Relaxed surfaces of Rb2SiTe3 (C2/m)

Miller indices refer to the conventional cell with roughly a = 15.0 Å, b = 7.8 Å, c = 10.4 Å, beta = 124.0°. A slab's termination, or an adsorbate's site, needn't be the most stable one. Unless it was free, the lattice is the bulk crystal's, which may come from another functional.

A (001) slab (8 Rb, 4 Si and 12 Te atoms), relaxed in r2SCAN+rVV10:
24
Lattice="7.5575 0 0 -3.7788 7.2614 0 0 0 31.9267" pbc="T T F"
Te 0 5.041 7.838
Rb 3.779 4.758 8.204
Te 3.779 1.556 9.609
Si 0 6.379 9.889
Rb 0 2.154 10.113
Te -1.888 5.665 11.515
Te 1.888 5.665 11.515
Rb 3.779 2.353 13.15
Si 0 5.071 13.175
Te 0 2.656 13.651
Rb 3.779 6.546 14.786
Te 0 6.57 15.126
Te 3.779 3.477 16.8
Rb 0 3.501 17.141
Te 0 0.129 18.276
Rb 3.779 0.433 18.776
Si 3.779 4.976 18.752
Te -1.891 4.381 20.412
Te 1.891 4.381 20.412
Rb 0 0.632 21.814
Si 3.779 3.668 22.038
Te 3.779 1.23 22.317
Rb 0 5.288 23.722
Te 3.779 5.006 24.088

A (20-1) slab (8 Rb, 4 Si and 12 Te atoms), relaxed in r2SCAN+rVV10:
24
Lattice="7.5575 0 0 -3.7788 8.915 0 0 0 29.332" pbc="T T F"
Te 0 5.331 8.295
Rb 3.779 5.67 8.457
Rb 0 1.901 9.585
Te 3.779 2.155 9.658
Si 0 5.979 10.665
Te -1.893 7.673 11.194
Te 1.893 7.673 11.194
Si 3.779 0.495 11.464
Te 0 4.207 12.385
Rb 3.779 4.551 12.497
Te 3.779 1.257 13.807
Rb 0 0.942 14.324
Rb 0 6.757 15.008
Te 3.779 6.443 15.525
Rb 3.779 3.149 16.835
Te 0 3.493 16.947
Si 3.779 7.205 17.868
Te 1.893 0.027 18.138
Te 5.665 0.027 18.138
Si 0 1.721 18.667
Te 3.779 5.544 19.674
Rb 0 5.798 19.747
Rb 3.779 2.029 20.875
Te 0 2.369 21.037

A (11-2) slab (12 Rb, 6 Si and 18 Te atoms), relaxed in r2SCAN+rVV10 with the first 16 atoms held:
36
Lattice="8.1858 0 0 3.9096 13.8818 0 0 0 30.4605" pbc="T T F"
Te 4.406 1.499 12.195
Rb 1.733 3.883 12.912
Rb 3.806 8.313 13.304
Te 9.319 10.697 14.021
Si 5.697 2.236 14.156
Te 5.991 4.802 14.168
Te 7.857 1.136 14.588
Rb 6.545 13.015 14.576
Te 2.379 5.87 15.873
Rb 7.6 7.873 15.885
Te 4.245 2.205 16.292
Si 4.539 4.771 16.304
Te 4.827 10.192 16.439
Rb 10.339 12.576 17.157
Rb 8.503 3.124 17.548
Te 5.83 5.508 18.266
Te 7.908 6.414 8.03
Rb 5.378 8.803 8.969
Te 9.313 9.969 9.796
Si 9.107 7.375 9.908
Rb 5.927 4.394 10.321
Te 3.074 6.301 10.44
Te 5.826 11.118 11.678
Rb 10.903 12.873 11.704
Si 8.003 10.01 12.026
Te 7.664 7.456 12.075
Si 6.143 10.879 18.434
Te 6.482 13.433 18.385
Rb 3.243 8.015 18.757
Te 8.319 9.77 18.782
Te 7.162 0.706 20.02
Rb 4.308 2.613 20.139
Si 5.038 13.514 20.552
Te 4.833 10.92 20.665
Rb 8.767 12.085 21.492
Te 2.327 0.593 22.43

A (31-2) slab (12 Rb, 6 Si and 18 Te atoms), relaxed in r2SCAN+rVV10 with the first 18 atoms held:
36
Lattice="9.6828 0 0 -3.3052 13.0505 0 0 0 30.6428" pbc="T T F"
Te 6.351 0.041 12.459
Te 1.496 9.339 13.238
Te 0.979 4.049 13.418
Te -2.738 11.99 13.407
Te 6.427 6.7 13.588
Te 4.878 2.948 14.366
Rb 4.606 9.721 15.059
Rb 8.458 1.752 15.218
Si 2.556 3.639 15.262
Si 5.723 5.167 15.38
Rb -0.178 7.055 15.425
Rb 0.368 12.136 15.584
Te 3.402 5.859 16.276
Te 1.852 2.106 17.055
Te 7.301 4.757 17.224
Te -1.971 9.867 17.235
Te 3.478 12.518 17.405
Te 1.928 8.766 18.184
Rb 3.302 12.835 8.261
Te 0.536 11.263 9.688
Te -0.202 0.934 9.796
Te 4.523 10.193 10.479
Si 2.215 10.875 11.446
Rb -1.684 9.144 11.508
Si 5.406 12.438 11.524
Rb 2.769 1.234 11.685
Rb 3.273 6.43 12.122
Rb 5.007 2.376 18.52
Rb 5.511 7.572 18.958
Si -0.432 9.418 19.119
Rb -3.024 12.713 19.135
Si 2.759 10.981 19.197
Te 0.452 11.664 20.164
Te -1.201 7.872 20.847
Te 4.438 10.594 20.955
Rb 1.672 9.022 22.382
